Relaxed surfaces of HO4ScHf (P21/c)

Miller indices refer to the conventional cell with roughly a = 10.5 Å, b = 5.2 Å, c = 5.3 Å, beta = 99.3°. A slab's termination, or an adsorbate's site, needn't be the most stable one. Unless it was free, the lattice is the bulk crystal's, which may come from another functional.

A (21-1) slab (16 H, 16 Hf, 64 O and 16 Sc atoms), relaxed in r2SCAN with the first 46 atoms held:
112
Lattice="7.4412 0 0 -1.2287 11.8593 0 0 0 27.1324" pbc="T T F"
O 3.34 0.597 11.109
O 2.595 6.039 11.25
O 7.013 0.098 11.363
Sc 4.624 5.362 11.446
Hf 0.376 11.136 11.637
Sc 0.598 5.522 11.717
O 1.539 3.42 11.821
O 2.087 10.016 11.795
Hf 3.793 11.296 11.907
Hf 2.863 8.128 12.024
O 6.346 4.144 12.109
O 4.569 9.408 12.135
Sc -0.155 2.042 12.213
Hf 6.28 8.287 12.293
Sc 3.261 2.202 12.484
O 0.872 7.466 12.567
O 5.29 1.525 12.68
O 4.545 6.967 12.821
O 1.533 1.02 12.924
H 2.891 4.749 12.962
H 6.344 4.056 13.07
O 3.673 4.251 13.228
O -0.364 10.043 13.211
O 0.601 5.204 13.905
O 3.41 11.271 13.922
H 5.372 5.399 14.062
H 1.384 4.706 14.17
O 2.742 8.435 14.208
O 7.171 2.488 14.311
O 6.426 7.93 14.452
O 3.403 1.989 14.566
Sc 1.014 7.253 14.649
Hf 5.436 1.168 14.839
Sc 4.43 7.413 14.919
O 7.147 0.047 14.997
O 5.37 5.311 15.023
Hf 1.411 1.327 15.109
Hf -0.746 10.019 15.226
O 2.736 6.035 15.311
O 0.959 11.299 15.337
Sc 3.676 3.933 15.416
Hf 2.67 10.178 15.495
Sc -0.349 4.093 15.686
O 4.703 9.357 15.769
O 1.68 3.416 15.882
O 0.935 8.858 16.023
H 0.271 1.141 6.732
O -0.036 1.599 7.519
O 3.228 7.606 7.526
H 5.558 1.626 7.553
O 2.474 4.595 7.859
O 6.249 4.359 7.99
O 5.757 10.455 7.995
O 4.725 1.638 8.064
O 1.96 10.133 8.15
Sc 0.713 3.486 8.331
Hf 3.949 9.196 8.445
Sc 4.15 3.664 8.514
O 5.751 8.043 8.461
O 0.708 7.445 8.671
Hf -0.033 9.42 8.723
Hf 6.444 6.207 8.94
Hf 2.5 6.435 8.926
Sc 3.423 0.151 9
O 2.392 2.238 8.959
Sc 6.933 0.256 9.188
O 4.455 5.586 9.393
O 0.218 11.478 9.533
O 0.668 5.062 9.688
O 3.907 11.119 9.698
H 2.304 2.054 9.9
H 6.439 3.043 9.891
O 7.119 2.371 10.011
O 3.293 8.177 10.025
O 4.232 3.304 10.652
O -0.373 9.314 10.69
H 4.954 2.706 10.884
H 1.685 3.593 10.882
O 6.337 6.553 10.986
O 5.379 2.902 16.146
H -0.679 6.749 16.249
H 2.59 5.862 16.25
O 4.648 0.141 16.443
O 0.043 6.15 16.48
O 0.981 1.278 17.107
O 4.597 7.084 17.121
H 5.277 6.412 17.241
H 1.971 7.401 17.232
O 3.607 4.392 17.444
O -0.861 10.196 17.434
O 2.828 9.836 17.599
O -0.181 3.869 17.739
Sc 4.783 9.199 17.945
Sc 0.852 9.304 18.132
Hf 1.775 3.02 18.206
Hf 5.272 3.248 18.192
O 1.883 7.217 18.174
Hf 4.308 0.035 18.409
O 3.567 2.01 18.462
Sc 0.125 5.791 18.618
Hf 0.326 0.259 18.687
O 5.965 1.412 18.671
Sc 3.562 5.969 18.801
O 1.086 11.181 18.982
O 5.467 5.095 19.143
O -0.45 7.817 19.069
O 4.731 10.86 19.137
O 1.8 4.86 19.273
O 1.047 1.849 19.607
H 6.158 7.829 19.579
O 4.311 7.856 19.614
H 4.004 8.314 20.4

A (11-2) slab (20 H, 20 Hf, 80 O and 20 Sc atoms), relaxed in r2SCAN with the first 48 atoms held:
140
Lattice="11.66 0 0 -5.533 10.2281 0 0 0 26.9599" pbc="T T F"
H 2.791 0.09 11.37
Hf 4.228 4.142 11.511
H 7.9 0.111 11.741
Hf 1.489 6.944 11.695
Sc 9.641 2.066 11.773
Sc -4.701 9.043 11.832
O 3.249 5.908 11.888
O -0.083 2.776 12.239
O 5.791 2.775 12.217
O 0.533 5.235 12.313
O 8.322 5.93 12.277
O -2.722 8.389 12.351
O 3.064 8.39 12.373
O 5.607 5.257 12.702
H 6.488 0.826 12.849
Sc 1.896 2.121 12.758
Sc -0.786 9.099 12.817
Hf 7.366 4.22 12.896
Hf 4.627 7.022 13.079
H -0.063 0.847 13.22
O 3.544 0.766 13.339
O 3.463 3.404 13.449
O 9.351 3.403 13.419
O 0.686 0.296 13.477
O 9.094 0.774 13.482
O 0.784 7.894 13.511
O 6.556 7.896 13.541
O 6.237 0.304 13.621
H 9.844 0.224 13.74
Hf -0.379 4.276 13.881
H 3.293 0.245 14.111
Sc 5.033 2.199 14.143
Hf -3.119 7.078 14.064
Sc 2.351 9.177 14.202
O -1.359 6.042 14.258
O 1.183 2.908 14.587
O 6.97 2.91 14.609
O 3.715 6.064 14.647
O 7.585 5.369 14.683
O -1.543 8.524 14.743
O 4.33 8.523 14.721
Sc 8.949 2.255 15.128
O 0.999 5.39 15.072
H 1.881 0.959 15.219
Sc 6.267 9.233 15.186
Hf 2.759 4.354 15.265
Hf 0.02 7.156 15.449
H 6.99 0.98 15.59
O 9.647 3.357 7.583
O 5.977 5.937 7.614
O 1.092 7.623 7.714
H 6.618 0.673 7.855
H 3.741 9.943 7.881
O 0.589 0.178 7.968
O 3.317 4.604 8.039
H 5.952 9.813 7.981
O 3.342 1.126 8.099
H 4.309 0.978 8.18
Sc -0.828 1.977 8.179
Hf 5.346 4.272 8.292
O 9.613 0.229 8.622
O 6.069 0.472 8.619
Hf 2.48 6.64 8.557
O 6.982 3.143 8.651
O 0.784 3.053 8.778
O 4.251 7.703 8.788
Sc -3.227 9.771 8.925
Sc 2.699 2.885 8.983
O -1.796 8.414 9.057
Hf 8.791 4.04 9.221
Sc 0.192 8.715 9.203
O 7.983 5.913 9.399
Hf 6.102 6.929 9.38
O 4.606 2.848 9.82
O 1.399 5.667 9.903
O -1.372 2.666 9.984
O 5.309 5.226 10.046
O 2.031 8.124 10.038
O -4.152 8.307 9.993
O -1.372 5.248 10.168
Sc 6.464 1.916 10.3
Sc 3.836 9.087 10.344
H -0.291 0.744 10.543
Hf 0.262 4.074 10.556
Hf -2.367 6.991 10.641
H 4.438 0.704 10.809
O 2.072 0.502 10.869
O 5.207 0.166 11.034
O 8.11 0.625 10.954
O 2.321 3.296 11.025
O 8.034 3.277 11.074
O -0.408 7.713 11.146
O 10.881 0.222 11.189
O 5.351 7.82 11.193
O 10.56 0.848 15.771
O -1.104 3.478 15.767
O 4.656 3.585 15.813
O 4.574 0.905 15.926
O -3.786 8.021 15.886
O 1.927 8.002 15.935
O 1.67 0.446 16.006
O 7.708 0.568 16.091
H 5.342 0.366 16.151
Hf 6.615 4.307 16.319
H 10.072 0.327 16.417
Hf 3.986 7.225 16.404
Sc 0.411 2.212 16.616
Sc -2.216 9.383 16.66
O 5.619 6.05 16.791
O 2.217 3.174 16.922
O -1.061 6.072 16.914
O 8.4 2.992 16.967
O 5.62 8.632 16.976
O 2.849 5.632 17.057
O -0.358 8.45 17.14
Hf -1.855 4.37 17.58
O 7.924 5.385 17.561
Hf 7.116 7.258 17.739
Sc 4.055 2.583 17.757
O 6.044 2.884 17.903
Sc 7.475 1.528 18.035
Sc 1.549 8.414 17.977
O -0.004 3.595 18.172
O 3.463 8.245 18.182
O 3.712 0.598 18.341
O 0.168 0.841 18.338
O -2.734 8.156 18.309
Hf 1.768 4.658 18.402
Hf -1.098 7.026 18.668
H 5.471 0.092 18.78
Sc 5.076 9.321 18.78
O 0.931 6.694 18.921
O 0.906 10.173 18.861
O 9.191 0.892 18.992
H 9.955 1.485 18.979
H 3.163 0.397 19.105
H 0.506 1.356 19.079
O 3.156 3.676 19.246
O -1.729 5.362 19.346
O 6.26 7.942 19.377

A (111) slab (16 H, 16 Hf, 64 O and 16 Sc atoms), relaxed in r2SCAN with the first 44 atoms held:
112
Lattice="7.4412 0 0 2.1594 11.4265 0 0 0 28.6599" pbc="T T F"
H 4.894 5.64 11.835
O 2.223 5.613 12.084
Sc 3.174 7.712 12.054
Sc 6.589 7.571 12.335
H 1.441 6.106 12.359
O 3.914 2.45 12.527
O 8.586 8.244 12.517
O 6.729 10.992 12.505
O 2.087 0.181 12.832
O 7.671 2.929 12.82
O 4.902 8.723 12.81
Sc 2.226 3.602 13.002
H 7.375 5.067 12.977
Sc 5.642 3.461 13.282
O 6.592 5.56 13.252
H 3.921 5.533 13.501
O 9.237 10.432 13.621
Hf 0.376 0.92 13.688
O 3.92 4.677 13.948
Hf 3.793 0.78 13.968
O 3.094 7.425 14.147
O 5.784 1.595 14.23
O 6.863 7.909 14.429
O 2.111 2.079 14.513
O 1.286 4.827 14.712
Hf 8.854 8.724 14.692
Hf 4.83 8.584 14.972
O 5.569 10.499 15.039
H 1.284 3.972 15.159
O 6.055 3.944 15.408
Sc 7.005 6.044 15.377
H 5.272 4.437 15.683
Sc 2.98 5.903 15.658
O 4.976 6.575 15.84
O 3.119 9.324 15.828
O 0.304 0.782 15.85
O 4.061 1.26 16.143
O 8.733 7.054 16.133
O 8.078 9.939 16.155
Sc 6.057 1.933 16.325
H 3.765 3.399 16.3
Sc 2.032 1.792 16.606
O 2.982 3.891 16.576
H 7.753 3.864 16.825
H 8.378 7.492 7.597
O 2.791 10.794 7.579
H 5.368 6.983 7.672
O 6.678 11.045 7.787
O 8.409 8.339 8.045
Hf 6.412 0.363 8.297
O 3.222 2.223 8.327
Hf 2.467 0.452 8.442
O 5.796 7.127 8.522
Sc 6.649 9.223 8.793
Sc 2.727 9.221 9.005
O 0.701 1.292 9.142
O 4.697 9.813 9.198
O 7.569 4.262 9.327
O 5.729 1.877 9.429
O 3.875 4.645 9.53
H 3.679 6.826 9.571
O 8.495 10.34 9.593
Sc 5.899 5.322 9.768
O 2.793 7.178 9.75
Sc 1.884 5.112 10.003
H 7.795 7.229 10.11
Hf 3.957 2.655 10.186
O 3.188 0.635 10.32
Hf 7.417 2.532 10.608
O 7.552 6.465 10.646
O 6.665 9.102 10.835
O 1.981 3.257 10.9
O 3.017 9.544 11.108
O 5.726 3.749 11.18
O 4.905 6.509 11.412
Hf 4.993 10.362 11.392
O 7.032 0.744 11.699
Hf 8.433 10.268 11.716
Hf 6.374 10.663 16.944
O 5.614 8.76 16.96
O 7.742 2.996 17.248
Hf 2.372 10.569 17.268
O 6.921 5.756 17.48
O 4.348 11.387 17.552
O 5.982 0.403 17.825
O 3.225 6.247 17.76
O 5.095 3.04 18.014
Hf 5.23 6.972 18.052
O 2.017 8.869 18.34
H 4.852 2.275 18.55
Hf 8.689 6.85 18.474
Sc 3.321 4.392 18.657
O 2.412 2.326 18.909
Sc 6.748 4.182 18.892
H 1.527 2.679 19.089
O 1.33 4.859 19.129
O 6.311 10.591 19.066
O 6.917 7.628 19.231
O 5.077 5.242 19.333
O 4.505 8.212 19.518
O 2.668 11.118 19.462
Sc 2.479 0.283 19.655
Sc 5.998 0.281 19.867
O 6.851 2.377 20.138
Hf 2.739 9.052 20.218
O 1.983 7.281 20.333
Hf 6.235 9.142 20.363
O 4.238 1.165 20.615
O 8.128 9.886 20.873
H 7.279 2.521 20.988
H 4.268 2.012 21.063
O 4.574 10.137 21.081

A (11-1) slab (12 H, 12 Hf, 48 O and 12 Sc atoms), relaxed in r2SCAN with the first 33 atoms held:
84
Lattice="7.4412 0 0 2.3811 10.4701 0 0 0 26.7008" pbc="T T F"
O 4.211 1.582 11.127
Hf 7.402 7.992 11.088
H 4.993 1.026 11.227
H 1.54 1.719 11.337
O 3.246 6.401 11.946
O 1.539 1.341 12.225
Sc 9.667 10.38 12.177
O 6.352 4.565 12.405
Sc 4.624 3.305 12.462
O 2.595 4.009 12.482
O 3.914 9.189 12.541
O 7.671 9.744 12.463
Sc 5.642 10.449 12.484
O 6.346 1.942 12.721
Sc 8.04 3.374 12.768
O 7.02 7.353 12.999
H 6.344 1.565 13.609
H 2.891 2.258 13.718
O 3.673 1.702 13.818
Hf 2.863 5.761 13.858
O 8.313 4.965 14.172
Hf 6.28 5.831 14.163
O 2.087 7.629 14.218
O 4.545 4.412 14.262
O 9.553 10.163 14.311
O 4.569 6.946 14.355
Hf 7.817 8.744 14.41
O 5.784 9.609 14.4
Hf 3.793 8.813 14.715
O 0.601 2.403 14.754
H 1.384 1.847 14.855
H 5.372 2.54 14.964
O 7.077 7.222 15.574
H 0.274 0.803 6.701
O 7.42 0.906 7.61
H 5.454 1.015 7.603
O 4.553 1.063 7.965
O 6.259 3.507 8.813
O 2.433 3.75 8.755
O 3.947 9.055 8.848
Sc 5.8 9.874 8.847
Sc 0.717 2.536 8.926
Sc 9.448 9.635 8.923
Sc 4.161 2.798 9.034
O 7.571 8.904 8.964
O 2.396 1.244 9.36
O 3.176 6.53 9.397
H 6.286 1.461 10.109
O 7.072 0.907 10.168
H 2.797 1.261 10.245
Hf 6.44 4.893 10.354
O 5.754 6.797 10.431
Hf 2.462 5.09 10.463
O 4.464 4.152 10.578
O 8.125 6.12 10.563
O 8.094 3.55 10.687
Hf 3.972 7.859 10.666
O 1.997 8.772 10.801
O 5.733 9.299 10.773
Sc 3.614 0.767 15.9
O 5.379 2.154 15.857
O 2.764 5.354 16.002
O 1.655 0.032 16.116
O 6.434 4.837 16.05
Sc 7.146 0.876 16.217
Sc 1.026 4.114 16.17
O 7.72 9.993 16.157
Sc 4.46 4.209 16.361
O 2.876 2.738 16.575
O 3.406 8.085 16.61
H 2.419 2.419 17.369
O 7.811 2.485 17.379
Hf 6.698 6.453 17.417
O 4.673 5.626 17.826
Hf 2.715 6.598 17.805
O 8.383 5.291 17.862
O 3.527 0.274 18.017
O 8.336 7.711 18.012
O 5.895 8.246 18.038
Hf 4.116 9.368 18.022
Hf 7.607 9.544 18.059
O 9.516 10.349 18.093
H 7.563 2.569 18.3
O 3.392 7.929 19.146

A (11-1) slab (12 H, 12 Hf, 48 O and 12 Sc atoms), relaxed in r2SCAN with the first 34 atoms held:
84
Lattice="7.4412 0 0 2.3811 10.4701 0 0 0 26.0179" pbc="T T F"
O 2.52 3.744 11.127
Sc 0.793 2.484 11.185
O 6.205 3.188 11.205
O 3.839 8.924 11.186
Sc 9.251 9.628 11.206
O 7.524 8.368 11.264
O 2.514 1.121 11.443
Sc 4.208 2.553 11.491
O 3.188 6.532 11.722
H 2.513 0.744 12.331
H 6.501 1.437 12.441
O 7.283 0.881 12.541
Hf 6.473 4.941 12.58
O 4.482 4.144 12.895
Hf 2.449 5.01 12.886
O 5.697 6.808 12.94
O 8.154 3.591 12.984
O 5.721 9.342 13.034
O 8.179 6.125 13.078
Hf 3.986 7.923 13.132
O 9.394 8.789 13.123
Hf 7.402 7.992 13.438
O 4.211 1.582 13.477
H 4.993 1.026 13.577
H 1.54 1.719 13.687
O 3.246 6.401 14.296
Sc 9.667 10.38 14.527
O 1.539 1.341 14.575
Sc 4.624 3.305 14.812
O 2.595 4.009 14.832
O 6.352 4.565 14.754
O 7.671 9.744 14.813
Sc 5.642 10.449 14.833
O 3.914 9.189 14.891
O 6.154 0.542 7.544
O 2.436 2.66 7.544
O 6.093 3.012 7.595
Sc 4.351 1.745 7.822
Sc 7.757 1.969 7.926
H 8.671 10.121 7.895
O 6.839 5.87 8.134
H 5.704 9.717 8.319
O 3.419 0.097 8.77
Hf 2.608 4.107 9.079
Hf 6.095 4.383 9.154
O 4.297 5.365 9.222
O 1.919 5.987 9.186
O 8.078 3.408 9.315
O 4.269 2.807 9.44
O 9.343 8.448 9.436
Hf 7.585 7.08 9.518
O 5.548 7.97 9.484
H 1.265 0.354 9.677
O 0.416 0.819 9.726
Hf 3.553 7.238 9.859
H 5.427 0.822 10.031
O 6.928 5.608 10.7
Sc 5.832 9.557 10.803
O 5.16 0.527 10.91
O 6.334 1.935 15.108
Sc 8.044 3.376 15.215
O 6.948 7.325 15.318
H 6.068 1.641 15.987
Hf 2.881 5.695 16.159
O 3.637 1.643 16.292
H 2.788 2.109 16.341
O 8.328 4.963 16.534
Hf 6.29 5.853 16.5
O 4.532 4.485 16.582
O 9.607 10.126 16.578
O 5.798 9.525 16.703
O 4.515 6.946 16.832
O 2.137 7.568 16.796
Hf 7.781 8.55 16.864
Hf 3.826 8.826 16.939
O 0.634 2.365 17.248
H 8.171 3.216 17.699
O 7.036 7.063 17.884
Sc 3.737 0.494 18.092
H 5.205 2.812 18.123
Sc 7.143 0.718 18.196
O 7.783 9.921 18.423
O 5.34 1.92 18.474
O 3.998 10.273 18.473

A (10-1) slab (12 H, 12 Hf, 48 O and 12 Sc atoms), relaxed in r2SCAN:
84
Lattice="5.1828 0 0 0 10.7374 0 0 0 30.2558" pbc="T T F"
H 1.661 9.503 6.838
O 3.765 7.004 7.579
O 4.065 1.646 7.727
O 0.547 4.157 7.755
O 1.771 9.58 7.79
Hf 4.936 5.759 8.55
Sc 2.833 0.544 8.646
H 4.885 9.595 8.693
Sc 2.696 7.972 8.869
Hf 5.126 2.736 9.013
O 4.093 9.683 9.256
O 3.947 4.341 9.565
O 1.309 6.487 9.675
O 1.171 1.15 9.825
O 3.862 6.863 10.196
O 3.766 1.492 10.281
O 1.469 3.618 10.441
O 1.336 9.003 10.535
Hf 2.683 5.19 10.973
Sc 4.976 0.01 11.057
H 1.787 9.434 11.269
Sc 0.215 7.322 11.476
H 3.353 8.538 11.46
Hf 2.257 2.1 11.619
O 4.001 9.027 11.982
O 3.426 3.7 12.197
O 1.208 5.722 12.393
O 1.299 0.353 12.485
O 3.848 0.812 12.75
O 3.865 6.186 12.655
O 0.833 2.822 12.96
O 1.389 8.253 13.111
Hf 4.888 4.453 13.497
Sc 2.777 10.028 13.646
H 0.849 8.643 13.81
H 4.274 7.845 13.912
Sc 2.326 6.487 14.06
Hf 0.133 1.302 14.207
O 3.72 8.264 14.583
O 4.196 2.935 14.763
O 1.239 4.897 14.949
O 1.189 10.294 15.063
O 3.78 5.405 15.193
O 3.831 0.065 15.307
O 1.605 2.027 15.493
O 1.129 7.436 15.673
Hf 2.725 3.66 16.048
Sc 4.918 9.212 16.196
H 1.683 7.854 16.344
H 3.44 7.057 16.446
Sc 0.186 5.672 16.61
Hf 2.297 0.508 16.758
O 3.98 7.447 17.145
O 3.424 2.14 17.295
O 1.257 4.15 17.506
O 1.274 9.514 17.601
O 3.89 4.609 17.771
O 3.799 9.977 17.863
O 0.834 1.262 18.059
O 1.41 6.672 18.274
Hf 4.848 2.862 18.637
H 0.761 7.161 18.796
Sc 2.806 8.378 18.78
H 4.379 6.265 18.987
Sc 2.385 4.951 19.199
Hf 0.091 10.509 19.283
O 3.927 6.696 19.721
O 4.061 1.344 19.815
O 1.174 3.47 19.975
O 1.27 8.836 20.06
O 3.762 3.812 20.431
O 3.901 9.212 20.581
O 1.355 0.621 20.69
O 1.502 6.017 21
Hf 2.535 2.226 21.243
Sc 0.104 7.727 21.387
Sc 0.241 4.418 21.61
H 2.294 6.105 21.563
Hf 2.344 9.94 21.706
O 3.139 0.805 22.501
O 1.473 3.316 22.529
O 4.362 6.119 22.466
O 1.174 8.696 22.677
H 4.253 6.196 23.418
